Relaxed structures from a DFT study of O on B's site in free-standing monolayer h-BN

They can include metastable forms and reference structures, such as a clean host or a free molecule. Learned potentials proposed many of the starting structures, and made any amorphous part.

A slab (B80N81O, net moment 1 μB), relaxed in HSE06:
162
Lattice="22.4557 0 0 -11.2278 19.4472 0 0 0 16" pbc="T T F"
N 0 1.66 7.294
B -1.241 2.207 7.696
B 1.241 2.207 7.695
N -1.253 3.649 7.761
N 1.253 3.649 7.761
B 0 4.361 7.774
N 3.727 3.603 7.949
B -2.496 4.347 7.883
B 2.496 4.347 7.882
N -2.496 5.784 7.93
N 0 5.794 7.862
N 2.496 5.784 7.928
B -1.249 6.506 7.918
B 1.249 6.506 7.917
N 2.438 1.444 7.964
N 4.953 1.438 8.045
N 17.503 1.438 8.048
N 20.017 1.444 7.965
B 3.703 2.159 7.992
B 6.211 2.154 8.049
B 18.753 2.159 7.994
N 6.223 3.595 8.041
N 16.233 3.595 8.043
N 18.729 3.603 7.952
B 4.978 4.318 8.001
B 17.478 4.318 8.004
N 4.984 5.761 8.011
N 17.471 5.761 8.014
B -3.743 6.494 7.99
B 3.743 6.494 7.988
N -3.743 7.933 8.022
N -1.248 7.943 7.972
N 1.248 7.943 7.971
N 3.743 7.933 8.02
B -2.497 8.657 8.012
B 0 8.661 7.987
B 2.497 8.657 8.011
N -2.496 10.096 8.043
N 0 10.099 8.024
N 2.497 10.096 8.041
B -1.249 10.817 8.042
B 1.249 10.817 8.042
B 2.413 0.009 8.087
B 20.043 0.009 8.088
N 7.464 1.437 8.062
N 9.973 1.437 8.072
N 12.482 1.437 8.072
N 14.992 1.437 8.063
B 8.72 2.153 8.069
B 11.228 2.153 8.076
B 13.736 2.153 8.07
B 16.244 2.154 8.052
N 8.724 3.593 8.074
N 11.228 3.592 8.083
N 13.731 3.593 8.075
B 7.475 4.312 8.062
B 9.977 4.31 8.085
B 12.479 4.31 8.086
B 14.981 4.312 8.064
N 9.978 5.75 8.097
N 12.478 5.75 8.098
N 7.479 5.753 8.069
N 14.976 5.753 8.072
B 6.233 6.477 8.052
B 8.729 6.47 8.094
B 11.228 6.468 8.109
B 13.727 6.47 8.095
B 16.223 6.477 8.054
N 6.235 7.918 8.072
N 8.73 7.91 8.112
N 11.228 7.908 8.13
N 13.725 7.91 8.114
N 16.221 7.918 8.074
B -4.991 8.646 8.06
B 4.991 8.646 8.058
B 7.484 8.633 8.104
B 9.979 8.627 8.136
B 12.476 8.627 8.137
B 14.972 8.633 8.106
N -4.991 10.086 8.082
N 4.991 10.086 8.08
N 7.484 10.074 8.126
N 14.972 10.074 8.128
B -3.745 10.811 8.07
B 3.745 10.811 8.069
B 6.239 10.8 8.112
B 16.217 10.8 8.114
N -6.239 12.24 8.128
N 6.239 12.24 8.127
N -3.746 12.252 8.084
N -1.249 12.257 8.061
N 1.249 12.257 8.06
N 3.746 12.252 8.083
B -4.995 12.968 8.107
B -2.499 12.974 8.074
B 0 12.976 8.063
B 2.499 12.974 8.074
B 4.995 12.968 8.106
N -4.999 14.409 8.105
N -2.501 14.414 8.078
N 0 14.416 8.07
N 2.501 14.414 8.078
N 4.999 14.409 8.105
B -6.249 15.125 8.127
B -3.751 15.131 8.087
B -1.251 15.133 8.073
B 1.251 15.133 8.073
B 3.751 15.131 8.087
B 6.249 15.125 8.127
N -6.259 16.568 8.108
N -3.757 16.572 8.078
N -1.253 16.573 8.072
N 1.253 16.573 8.072
N 3.757 16.572 8.079
N 6.259 16.568 8.109
B -7.513 17.284 8.126
B -5.011 17.289 8.081
B -2.506 17.29 8.072
B 0 17.29 8.071
B 2.506 17.29 8.072
B 5.011 17.289 8.082
B 7.513 17.284 8.127
N -7.55 18.726 8.076
N -5.026 18.729 8.064
N -2.511 18.729 8.068
N 0 18.729 8.07
N 2.511 18.729 8.069
N 5.026 18.729 8.065
N 7.55 18.726 8.078
B -6.287 19.444 8.056
B -3.768 19.445 8.064
B -1.255 19.445 8.07
B 1.255 19.445 8.07
B 3.768 19.445 8.065
B 6.287 19.444 8.058
N 9.979 10.067 8.165
N 12.476 10.067 8.165
B 8.732 10.788 8.16
B 11.228 10.783 8.187
B 13.724 10.788 8.161
N 8.731 12.227 8.187
N 11.228 12.221 8.229
N 13.724 12.227 8.187
B 9.979 12.939 8.232
B 12.476 12.939 8.232
B 7.487 12.954 8.163
B 14.968 12.954 8.163
N -7.49 14.394 8.167
N 7.49 14.394 8.167
B 8.738 15.104 8.215
B 13.717 15.104 8.215
N -8.746 16.545 8.193
N 8.746 16.545 8.194
N 9.979 14.376 8.276
N 12.477 14.376 8.276
B 11.228 15.082 8.331
B 9.998 17.232 8.303
B 12.458 17.232 8.302
N -10.024 18.66 8.253
N 10.024 18.66 8.253
N 11.228 16.512 8.413
O 11.228 19.276 8.706

A slab (B80N81O, net moment 1 μB), relaxed in HSE06:
162
Lattice="22.4557 0 0 -11.2278 19.4472 0 0 0 16" pbc="T T F"
N 0 1.658 7.29
B -1.242 2.207 7.688
B 1.242 2.207 7.687
N -1.253 3.65 7.744
N 1.253 3.65 7.743
B 0 4.362 7.753
N 0 5.795 7.839
N 3.727 3.604 7.943
N 18.729 3.604 7.945
B -2.496 4.349 7.868
B 2.496 4.349 7.867
N -2.496 5.786 7.913
N 2.496 5.786 7.911
B -1.249 6.507 7.898
B 1.249 6.507 7.897
N 2.438 1.445 7.962
N 20.018 1.445 7.963
B 3.703 2.16 7.992
B 18.753 2.16 7.993
B 4.978 4.32 8.001
B 17.478 4.32 8.003
N 4.984 5.762 8.009
N 17.472 5.762 8.011
B -3.743 6.495 7.981
B 3.743 6.495 7.979
N -3.743 7.934 8.016
N -1.248 7.944 7.956
N 1.248 7.944 7.955
N 3.743 7.934 8.013
B -2.497 8.658 8.004
B 0 8.662 7.974
B 2.497 8.658 8.002
N -2.496 10.097 8.041
N 0 10.101 8.019
N 2.497 10.097 8.039
B -1.249 10.818 8.041
B 1.249 10.818 8.041
B 2.413 0.011 8.092
B 4.941 -0.002 8.068
B 7.46 -0.001 8.085
B 9.972 -0.001 8.096
B 12.483 -0.001 8.096
B 14.996 -0.001 8.085
B 17.515 -0.002 8.068
B 20.043 0.011 8.092
N 4.952 1.439 8.054
N 7.464 1.438 8.082
N 9.973 1.438 8.099
N 12.482 1.438 8.099
N 14.992 1.438 8.082
N 17.503 1.439 8.055
B 6.211 2.156 8.062
B 8.72 2.155 8.092
B 11.228 2.154 8.103
B 13.736 2.155 8.093
B 16.245 2.156 8.063
N 6.223 3.596 8.05
N 8.724 3.594 8.095
N 11.228 3.594 8.109
N 13.731 3.594 8.096
N 16.233 3.596 8.052
B 7.475 4.314 8.076
B 9.976 4.312 8.108
B 12.479 4.312 8.108
B 14.981 4.314 8.077
N 7.479 5.754 8.082
N 9.978 5.751 8.118
N 12.478 5.751 8.118
N 14.977 5.754 8.083
B 6.233 6.478 8.058
B 8.729 6.472 8.11
B 11.228 6.47 8.129
B 13.727 6.472 8.111
B 16.223 6.478 8.059
N 6.235 7.919 8.079
N 8.73 7.912 8.128
N 11.228 7.909 8.148
N 13.726 7.912 8.129
N 16.221 7.919 8.08
B -4.991 8.647 8.062
B 4.991 8.647 8.06
B 7.483 8.635 8.117
B 14.972 8.635 8.118
N -4.991 10.087 8.088
N 4.991 10.087 8.086
N 7.484 10.075 8.141
N 14.972 10.075 8.142
B -3.745 10.812 8.075
B 3.745 10.812 8.073
B 6.239 10.801 8.124
B 16.217 10.801 8.125
N -6.239 12.242 8.142
N 6.239 12.242 8.141
N -3.746 12.253 8.093
N -1.249 12.258 8.067
N 1.249 12.258 8.066
N 3.746 12.253 8.092
B -4.995 12.969 8.12
B -2.498 12.975 8.084
B 0 12.977 8.072
B 2.499 12.975 8.083
B 4.995 12.969 8.118
N -4.999 14.41 8.121
N -2.501 14.416 8.093
N 0 14.417 8.084
N 2.501 14.416 8.092
N 4.999 14.41 8.12
B -6.249 15.127 8.143
B -3.751 15.133 8.103
B -1.251 15.135 8.09
B 1.251 15.135 8.089
B 3.752 15.133 8.103
B 6.249 15.127 8.142
N -6.259 16.57 8.124
N -3.757 16.573 8.097
N -1.253 16.575 8.093
N 1.253 16.575 8.093
N 3.757 16.573 8.097
N 6.259 16.57 8.123
B -7.513 17.286 8.139
B -5.011 17.29 8.099
B -2.506 17.291 8.094
B 0 17.292 8.094
B 2.506 17.291 8.094
B 5.011 17.29 8.098
B 7.513 17.286 8.138
N -7.55 18.728 8.086
N -5.026 18.73 8.081
N -2.511 18.731 8.092
N 0 18.731 8.097
N 2.511 18.731 8.092
N 5.026 18.73 8.081
N 7.55 18.728 8.086
B 9.979 8.629 8.154
B 12.477 8.629 8.155
N 9.979 10.068 8.184
N 12.477 10.068 8.184
B 8.732 10.789 8.178
B 11.228 10.785 8.207
B 13.724 10.789 8.179
N 8.731 12.228 8.205
N 11.228 12.223 8.249
N 13.724 12.228 8.206
B 7.487 12.955 8.179
B 14.968 12.955 8.18
N -7.49 14.396 8.184
N 7.49 14.396 8.183
B 8.738 15.105 8.23
B 13.717 15.105 8.23
N -8.746 16.546 8.206
N 8.746 16.546 8.206
B 9.979 12.94 8.251
B 12.476 12.94 8.251
N 9.979 14.377 8.292
N 12.477 14.377 8.293
B 11.228 15.084 8.346
B 9.998 17.234 8.313
B 12.458 17.234 8.313
N -10.024 18.662 8.261
N 10.024 18.662 8.26
N 11.228 16.514 8.425
O 11.228 19.28 8.71

A slab (B80N81O, charge -1, net moment 2 μB), relaxed in HSE06:
162
Lattice="22.4557 0 0 -11.2278 19.4472 0 0 0 16" pbc="T T F"
O -10.667 19.112 6.966
N -9.799 18.617 7.785
B -8.682 19.443 8.244
B -9.953 17.242 8.261
N 2.483 1.414 8.414
N 11.244 16.589 8.443
B 3.718 2.142 8.534
N -8.71 16.551 8.519
N -7.46 18.715 8.502
N 4.988 1.434 8.58
N 3.732 3.587 8.616
N 12.48 14.412 8.622
B -8.724 15.122 8.64
B 11.233 15.157 8.573
B -7.468 17.277 8.559
B -6.229 19.443 8.609
N 7.483 1.439 8.736
B 1.194 2.1 8.652
B 6.228 2.156 8.663
N 1.237 3.582 8.694
N 6.232 3.597 8.675
B 2.472 4.3 8.662
B 4.973 4.309 8.659
B 7.476 4.319 8.73
N 2.487 5.753 8.708
N 4.983 5.755 8.69
N 7.48 5.761 8.737
B 3.731 6.472 8.708
B 6.228 6.478 8.717
N 3.739 7.919 8.739
N 6.234 7.922 8.731
B 4.985 8.642 8.741
B 7.48 8.647 8.747
N 7.484 10.089 8.746
B 8.732 10.816 8.745
N 8.736 12.256 8.727
N 11.229 12.253 8.72
B 7.489 12.981 8.743
B 9.983 12.987 8.701
B 12.476 12.977 8.708
N -7.477 14.402 8.747
N 7.49 14.418 8.747
N 9.988 14.423 8.659
B 8.741 15.158 8.702
N -6.225 16.56 8.697
N 8.745 16.586 8.729
B -4.983 17.284 8.746
B 10.007 17.364 8.679
N -4.981 18.723 8.716
B 7.487 -0.001 8.761
N 9.977 1.442 8.85
B 8.727 2.16 8.789
N 8.728 3.602 8.779
B -0.006 4.302 8.819
B 9.974 4.323 8.828
N -0.003 5.759 8.828
N 9.975 5.765 8.819
B 1.24 6.472 8.775
B 8.726 6.484 8.774
N 1.246 7.921 8.799
N 8.729 7.926 8.768
N 11.224 7.928 8.834
B 2.491 8.639 8.778
B 9.976 8.65 8.79
N 2.495 10.083 8.804
N 4.989 10.085 8.76
N 9.979 10.091 8.766
N 12.473 10.09 8.818
B 1.248 10.803 8.843
B 3.742 10.805 8.791
B 6.237 10.811 8.755
B 11.226 10.815 8.768
B 13.721 10.811 8.83
N 3.744 12.246 8.815
N 13.723 12.25 8.781
N 6.24 12.251 8.764
B -7.483 12.966 8.798
B 4.993 12.971 8.801
N -4.984 14.403 8.833
N 4.992 14.409 8.828
B -6.232 15.123 8.761
B -3.738 15.124 8.847
B 6.244 15.138 8.81
N -3.736 16.564 8.82
B -2.492 17.286 8.846
N -2.493 18.726 8.827
B 9.981 0.001 8.861
B 12.476 0.001 8.933
N 12.47 1.443 8.937
N -0.019 1.469 8.909
B 11.224 2.162 8.892
N -1.255 3.608 8.929
N 11.222 3.604 8.883
B 12.472 4.324 8.922
N -2.498 5.768 8.947
N 12.47 5.766 8.907
B -1.247 6.476 8.89
B 11.223 6.486 8.854
B 13.72 6.486 8.931
N -3.744 7.927 8.948
N -1.247 7.924 8.888
N 13.719 7.928 8.905
B -4.99 8.644 8.943
B -2.493 8.641 8.918
B 0 8.639 8.85
B 12.472 8.649 8.854
B 14.968 8.647 8.916
N -4.99 10.086 8.922
N -2.494 10.085 8.912
N 0.001 10.083 8.864
N 14.968 10.088 8.885
B -6.237 10.806 8.891
B -3.741 10.803 8.913
B -1.245 10.802 8.892
N -6.235 12.245 8.858
N -3.74 12.244 8.897
N -1.245 12.244 8.895
N 1.249 12.244 8.863
B -4.987 12.964 8.866
B -2.492 12.964 8.894
B 0.003 12.964 8.886
B 2.498 12.966 8.852
N -2.491 14.404 8.883
N 0.003 14.405 8.896
N 2.497 14.406 8.878
B -1.244 15.125 8.89
B 1.251 15.126 8.898
B 3.747 15.129 8.873
N -1.245 16.566 8.885
N 1.248 16.566 8.915
N 3.743 16.567 8.91
N 6.241 16.571 8.861
B 0.003 17.287 8.903
B 2.499 17.288 8.928
B 4.997 17.291 8.915
B 7.5 17.303 8.851
N -0.001 18.727 8.904
N 9.947 18.732 8.925
B 14.972 0.001 8.975
B 17.471 0.002 8.988
B 19.988 0.005 8.976
N 14.964 1.443 8.999
N 17.455 1.445 9.033
N 19.943 1.452 9.03
B 21.219 2.137 8.963
B 13.721 2.162 8.971
B 16.219 2.161 9.022
B 18.718 2.16 9.034
N 13.717 3.605 8.969
N 16.211 3.607 9.023
N 18.706 3.61 9.025
B -2.493 4.318 8.971
B 14.969 4.324 8.992
B 17.467 4.323 9.018
N 14.965 5.767 8.975
N 17.461 5.769 8.996
B -3.742 6.482 8.966
B 16.217 6.485 8.977
N 16.215 7.928 8.952
N 2.492 18.728 8.952
N 4.985 18.728 8.966
N 7.476 18.732 8.951

A slab (B80N81O, charge -1), relaxed in HSE06:
162
Lattice="22.4557 0 0 -11.2278 19.4472 0 0 0 16" pbc="T T F"
N -0.001 1.548 7.091
B -1.157 2.179 7.485
B 1.156 2.179 7.483
N -1.241 3.646 7.685
N 1.241 3.646 7.683
B 0 4.353 7.705
N 2.424 1.445 7.804
N 20.032 1.445 7.808
N 3.72 3.602 7.819
N 18.736 3.602 7.824
B -2.47 4.334 7.79
B 2.47 4.334 7.787
N -2.491 5.786 7.848
N 0 5.803 7.796
N 2.491 5.786 7.846
B -1.245 6.505 7.844
B 1.245 6.505 7.843
N 4.944 1.437 7.931
N 17.512 1.437 7.937
B 3.674 2.15 7.851
B 6.196 2.152 7.934
B 16.259 2.152 7.939
B 18.782 2.15 7.856
N 6.218 3.594 7.918
N 16.238 3.594 7.923
B 4.961 4.312 7.88
B 7.466 4.31 7.945
B 14.99 4.31 7.948
B 17.494 4.312 7.883
N 4.98 5.762 7.904
N 17.476 5.761 7.906
B -3.733 6.489 7.896
B 3.733 6.49 7.894
B 6.225 6.474 7.948
B 16.231 6.474 7.949
N -3.741 7.936 7.931
N 3.741 7.936 7.931
N -1.248 7.951 7.894
N 1.248 7.951 7.894
B -2.494 8.659 7.928
B 0 8.664 7.909
B 2.494 8.659 7.929
N 0 10.107 7.943
B 2.378 0.034 8.035
B 4.922 0 7.967
B 7.451 -0.001 7.965
B 9.97 -0.001 7.968
B 12.486 -0.001 7.97
B 15.005 -0.001 7.971
B 17.533 0 7.974
B 20.078 0.034 8.04
N 7.459 1.437 7.953
N 9.972 1.438 7.962
N 12.484 1.438 7.964
N 14.997 1.437 7.959
B 8.713 2.152 7.957
B 11.228 2.153 7.964
B 13.742 2.152 7.96
N 8.722 3.593 7.958
N 11.228 3.593 7.969
N 13.734 3.593 7.961
B 9.974 4.309 7.972
B 12.482 4.309 7.973
N 7.476 5.753 7.959
N 9.977 5.75 7.99
N 12.479 5.75 7.99
N 14.98 5.753 7.961
B 8.725 6.469 7.991
B 11.228 6.467 8.007
B 13.731 6.469 7.991
N 6.233 7.919 7.98
N 8.729 7.911 8.023
N 11.228 7.908 8.041
N 13.727 7.911 8.022
N 16.223 7.919 7.979
B -4.987 8.646 7.969
B 4.987 8.646 7.971
B 7.48 8.634 8.02
B 14.976 8.634 8.018
N -4.99 10.089 7.998
N -2.496 10.102 7.959
N 2.496 10.102 7.961
N 4.99 10.089 8.002
B -6.237 10.803 8.037
B -3.744 10.815 7.988
B -1.248 10.821 7.96
B 1.249 10.821 7.962
B 3.744 10.815 7.992
B 6.238 10.803 8.042
N -3.746 12.257 8.006
N -1.249 12.263 7.98
N 1.249 12.263 7.983
N 3.746 12.257 8.012
B -4.996 12.973 8.035
B -2.499 12.979 7.996
B 0 12.981 7.985
B 2.499 12.979 8
B 4.996 12.973 8.042
N -5 14.414 8.038
N -2.501 14.419 8
N 0 14.421 7.991
N 2.501 14.419 8.006
N 5 14.414 8.046
B -3.754 15.137 8.012
B -1.252 15.138 7.992
B 1.252 15.138 7.995
B 3.754 15.137 8.02
N -3.76 16.576 8
N -1.253 16.577 7.986
N 1.253 16.577 7.989
N 3.76 16.576 8.008
B -5.018 17.294 8.007
B -2.51 17.294 7.985
B 0 17.294 7.982
B 2.51 17.294 7.99
B 5.018 17.294 8.015
N -7.565 18.732 8.02
N -5.033 18.731 7.976
N -2.514 18.732 7.972
N 0 18.732 7.973
N 2.514 18.732 7.977
N 5.033 18.731 7.984
N 7.565 18.732 8.027
B 9.978 8.628 8.055
B 12.478 8.628 8.054
N 7.483 10.075 8.055
N 9.979 10.068 8.099
N 12.477 10.068 8.097
N 14.973 10.075 8.051
B 8.731 10.791 8.098
B 11.228 10.786 8.129
B 13.725 10.791 8.095
N -6.239 12.244 8.059
N 6.239 12.244 8.067
N 8.732 12.229 8.138
N 13.724 12.229 8.133
B 7.488 12.959 8.112
B 14.968 12.959 8.105
N -7.491 14.398 8.117
N 7.491 14.398 8.125
B -6.253 15.134 8.069
B 6.253 15.134 8.077
N -6.263 16.573 8.051
N 6.264 16.573 8.06
B -7.523 17.297 8.084
B 7.523 17.297 8.091
N 11.228 12.223 8.187
B 9.98 12.945 8.196
B 12.476 12.945 8.194
B 8.741 15.113 8.191
B 13.715 15.113 8.185
N -8.748 16.547 8.176
N 8.749 16.547 8.182
N 9.98 14.378 8.259
N 12.476 14.378 8.255
B 11.228 15.094 8.334
B 9.997 17.248 8.347
B 12.46 17.248 8.344
N -10.028 18.667 8.35
N 10.029 18.667 8.352
N 11.228 16.514 8.46
O 11.229 19.198 8.909

A slab (B80N81O, charge -2, net moment 1 μB), relaxed in HSE06:
162
Lattice="22.4557 0 0 -11.2278 19.4472 0 0 0 16" pbc="T T F"
N 0 1.552 7.085
B -1.156 2.18 7.489
B 1.156 2.18 7.489
N -1.241 3.645 7.701
N 1.241 3.645 7.701
B 0 4.354 7.73
N 2.423 1.444 7.81
N 20.033 1.444 7.81
N 3.72 3.601 7.834
N 18.736 3.6 7.834
B -2.471 4.334 7.811
B 2.471 4.334 7.811
N 0 5.802 7.836
N 4.944 1.436 7.937
N 17.512 1.436 7.937
B 3.674 2.149 7.86
B 18.781 2.149 7.859
B 6.198 2.151 7.94
B 16.258 2.151 7.939
N 6.218 3.593 7.927
N 16.238 3.593 7.926
B 4.963 4.312 7.896
B 17.493 4.312 7.895
N -2.491 5.784 7.883
N 2.491 5.784 7.883
N 4.98 5.76 7.929
N 17.476 5.76 7.929
B -3.734 6.489 7.93
B -1.245 6.504 7.889
B 1.245 6.504 7.889
B 3.734 6.489 7.93
B 2.378 0.033 8.045
B 20.077 0.033 8.044
N 7.459 1.436 7.959
N 9.972 1.437 7.967
N 12.484 1.437 7.967
N 14.997 1.436 7.958
B 8.714 2.151 7.962
B 11.228 2.152 7.968
B 13.741 2.152 7.961
N 8.722 3.592 7.963
N 11.228 3.592 7.973
N 13.734 3.592 7.963
B 7.467 4.309 7.954
B 9.974 4.309 7.977
B 12.481 4.309 7.977
B 14.988 4.309 7.954
N 9.977 5.749 7.999
N 12.479 5.749 7.998
N 7.477 5.752 7.973
N 14.979 5.752 7.973
B 6.226 6.474 7.971
B 8.726 6.469 8.004
B 11.228 6.467 8.017
B 13.73 6.469 8.004
B 16.229 6.474 7.97
N -3.741 7.934 7.976
N -1.248 7.948 7.951
N 1.248 7.948 7.951
N 3.741 7.934 7.976
N 6.233 7.918 8.008
N 8.729 7.91 8.041
N 13.726 7.91 8.041
N 16.223 7.918 8.008
B -4.988 8.645 8.01
B 4.988 8.645 8.009
B 7.481 8.633 8.044
B 14.974 8.633 8.045
B -2.495 8.658 7.982
B 0 8.663 7.969
B 2.495 8.658 7.982
N -4.99 10.087 8.043
N -2.497 10.1 8.016
N 0 10.105 8.006
N 2.497 10.1 8.016
N 4.99 10.087 8.042
B -3.745 10.814 8.039
B -1.249 10.82 8.019
B 1.249 10.82 8.019
B 3.745 10.814 8.038
N -1.249 12.261 8.034
N 1.249 12.261 8.034
B -2.499 12.977 8.043
B 0 12.979 8.033
B 2.499 12.977 8.042
N -2.502 14.418 8.04
N 0 14.419 8.03
N 2.502 14.418 8.039
B -3.754 15.135 8.047
B -1.252 15.137 8.026
B 1.252 15.137 8.026
B 3.754 15.135 8.045
N -3.76 16.574 8.026
N -1.253 16.576 8.011
N 1.253 16.576 8.01
N 3.76 16.574 8.025
B -5.018 17.292 8.028
B -2.509 17.292 8.006
B 0 17.292 8.001
B 2.509 17.292 8.005
B 5.018 17.292 8.027
N -7.566 18.731 8.034
N -5.033 18.729 7.989
N -2.514 18.73 7.985
N 0 18.731 7.984
N 2.514 18.73 7.984
N 5.033 18.729 7.988
N 7.566 18.731 8.033
B -6.304 19.445 7.978
B -3.776 19.445 7.976
B -1.258 19.445 7.978
B 1.258 19.445 7.977
B 3.776 19.445 7.975
B 6.304 19.445 7.977
N 11.228 7.907 8.056
B 9.979 8.627 8.073
B 12.477 8.627 8.073
N 7.483 10.074 8.083
N 9.979 10.067 8.123
N 12.477 10.067 8.123
N 14.972 10.074 8.084
B -6.238 10.801 8.077
B 6.238 10.801 8.076
B 8.732 10.789 8.125
B 13.724 10.789 8.126
N -6.24 12.242 8.1
N 6.24 12.242 8.099
N -3.747 12.255 8.055
N 3.747 12.255 8.053
B -4.996 12.971 8.078
B 4.996 12.971 8.076
B 7.488 12.957 8.142
B 14.967 12.957 8.144
N -5.001 14.412 8.075
N 5.001 14.412 8.073
B -6.253 15.132 8.103
B 6.253 15.132 8.101
N -6.264 16.572 8.078
N 6.264 16.572 8.076
B -7.523 17.295 8.108
B 7.523 17.295 8.106
B 11.228 10.785 8.156
N 8.732 12.228 8.169
N 11.228 12.222 8.221
N 13.724 12.228 8.17
B 9.98 12.943 8.229
B 12.476 12.943 8.23
N -7.491 14.397 8.155
N 7.491 14.397 8.153
B 8.741 15.111 8.22
B 13.715 15.111 8.221
N -8.749 16.546 8.207
N 8.749 16.547 8.205
N 9.98 14.378 8.294
N 12.476 14.378 8.295
B 11.228 15.092 8.37
B 9.996 17.247 8.368
B 12.46 17.247 8.369
N -10.028 18.668 8.363
N 10.028 18.668 8.362
N 11.228 16.516 8.492
O 11.228 19.203 8.915

A slab (B80N81O, charge +1), relaxed in rev-vdW-DF2:
162
Lattice="22.5838 0 0 -11.2919 19.5581 0 0 0 16" pbc="T T F"
B 0 8.69 7.744
B 2.51 8.691 7.75
N -2.51 10.139 7.745
N 0 10.137 7.73
N 2.51 10.138 7.734
B -1.255 10.865 7.732
B 1.255 10.865 7.727
B 3.765 10.865 7.739
N -3.767 12.315 7.746
N -1.256 12.314 7.726
N 1.256 12.314 7.722
N 3.767 12.315 7.734
B -2.51 13.039 7.736
B 0 13.039 7.724
B 2.51 13.039 7.728
B 5.02 13.039 7.747
N -2.512 14.489 7.741
N 0 14.489 7.732
N 2.513 14.489 7.735
B -1.255 15.213 7.743
B 1.255 15.213 7.74
B 3.766 15.213 7.749
B 5.019 0.007 7.84
B 7.528 0.002 7.817
B 10.037 0.001 7.805
B 12.547 0.001 7.806
B 15.056 0.002 7.819
B 17.565 0.007 7.842
N 7.528 1.45 7.836
N 10.037 1.449 7.822
N 12.547 1.449 7.824
N 15.056 1.45 7.842
N 0 1.47 7.816
B 8.786 2.175 7.832
B 11.292 2.174 7.827
B 13.798 2.175 7.837
N -1.249 3.603 7.827
N 1.249 3.603 7.823
N 8.783 3.622 7.836
N 11.292 3.622 7.834
N 13.801 3.622 7.844
B 0 4.343 7.804
B 2.515 4.343 7.829
B 7.533 4.349 7.838
B 10.039 4.348 7.832
B 12.545 4.348 7.836
B 15.051 4.349 7.849
B 20.068 4.343 7.838
B 5.027 4.352 7.847
N -2.507 5.785 7.806
N 0 5.783 7.782
N 2.507 5.785 7.796
N 5.019 5.794 7.815
N 7.529 5.795 7.822
N 10.037 5.795 7.826
N 12.546 5.795 7.831
N 15.055 5.795 7.836
N 17.564 5.794 7.831
B -1.255 6.516 7.78
B 1.255 6.516 7.774
B 3.766 6.518 7.793
B 6.277 6.521 7.808
B 8.784 6.52 7.817
B 11.292 6.519 7.824
B 13.799 6.52 7.827
B 16.307 6.521 7.824
B 18.818 6.518 7.807
N -3.763 7.964 7.783
N -1.254 7.961 7.758
N 1.254 7.961 7.752
N 3.763 7.964 7.768
N 6.274 7.968 7.786
N 8.783 7.968 7.804
N 11.292 7.968 7.816
N 13.801 7.968 7.815
N 16.31 7.968 7.804
B -5.02 8.692 7.785
B -2.51 8.691 7.76
B 5.02 8.692 7.768
B 7.529 8.692 7.789
B 10.038 8.69 7.808
B 12.546 8.69 7.814
B 15.055 8.692 7.804
N -5.02 10.141 7.77
N 5.02 10.141 7.754
N 7.528 10.141 7.78
N 10.037 10.14 7.806
N 12.547 10.14 7.812
N 15.055 10.141 7.795
B -6.274 10.865 7.78
B -3.765 10.865 7.752
B 6.274 10.865 7.764
B 8.783 10.862 7.794
B 11.292 10.86 7.815
B 13.801 10.862 7.805
N -6.277 12.317 7.776
N 6.277 12.317 7.761
N 8.783 12.314 7.799
N 11.292 12.312 7.83
N 13.8 12.314 7.809
B -5.02 13.039 7.76
B 7.53 13.038 7.783
B 10.037 13.029 7.827
B 12.547 13.029 7.832
B 15.054 13.038 7.794
N -7.535 14.494 7.796
N -5.025 14.491 7.762
N 5.025 14.491 7.751
N 7.536 14.494 7.787
B -6.276 15.213 7.78
B -3.766 15.213 7.756
B 6.276 15.213 7.771
B 8.788 15.208 7.818
B 13.796 15.208 7.824
N -8.796 16.675 7.82
N -6.284 16.667 7.788
N -3.77 16.664 7.77
N -1.257 16.662 7.76
N 1.257 16.662 7.759
N 3.77 16.664 7.766
N 6.284 16.667 7.782
N 8.796 16.675 7.816
B -7.53 17.387 7.806
B -5.021 17.387 7.789
B -2.51 17.386 7.776
B 0 17.386 7.77
B 2.511 17.386 7.774
B 5.021 17.387 7.785
B 7.531 17.387 7.803
N -10.02 18.824 7.816
N -7.547 18.838 7.828
N -5.028 18.837 7.814
N -2.513 18.835 7.799
N 0 18.835 7.793
N 2.513 18.835 7.799
N 5.028 18.837 7.814
N 7.547 18.838 7.828
N 10.02 18.824 7.817
B 2.521 0.032 7.887
B 20.063 0.032 7.888
N 5.02 1.451 7.878
N 17.564 1.451 7.885
B 1.288 2.167 7.884
B 3.784 2.185 7.911
B 6.282 2.178 7.857
B 16.302 2.178 7.865
B 18.799 2.185 7.919
B 21.296 2.167 7.887
N 3.767 3.622 7.871
N 6.275 3.623 7.854
N 16.309 3.623 7.866
N 18.817 3.622 7.882
B 17.557 4.352 7.861
N 10.038 14.485 7.853
N 12.546 14.485 7.857
B 11.292 15.188 7.894
N 11.292 16.648 7.948
B 10.059 17.359 7.878
B 12.525 17.359 7.879
N 2.519 1.455 7.96
N 20.064 1.455 7.964
O 0 -0.001 8.278
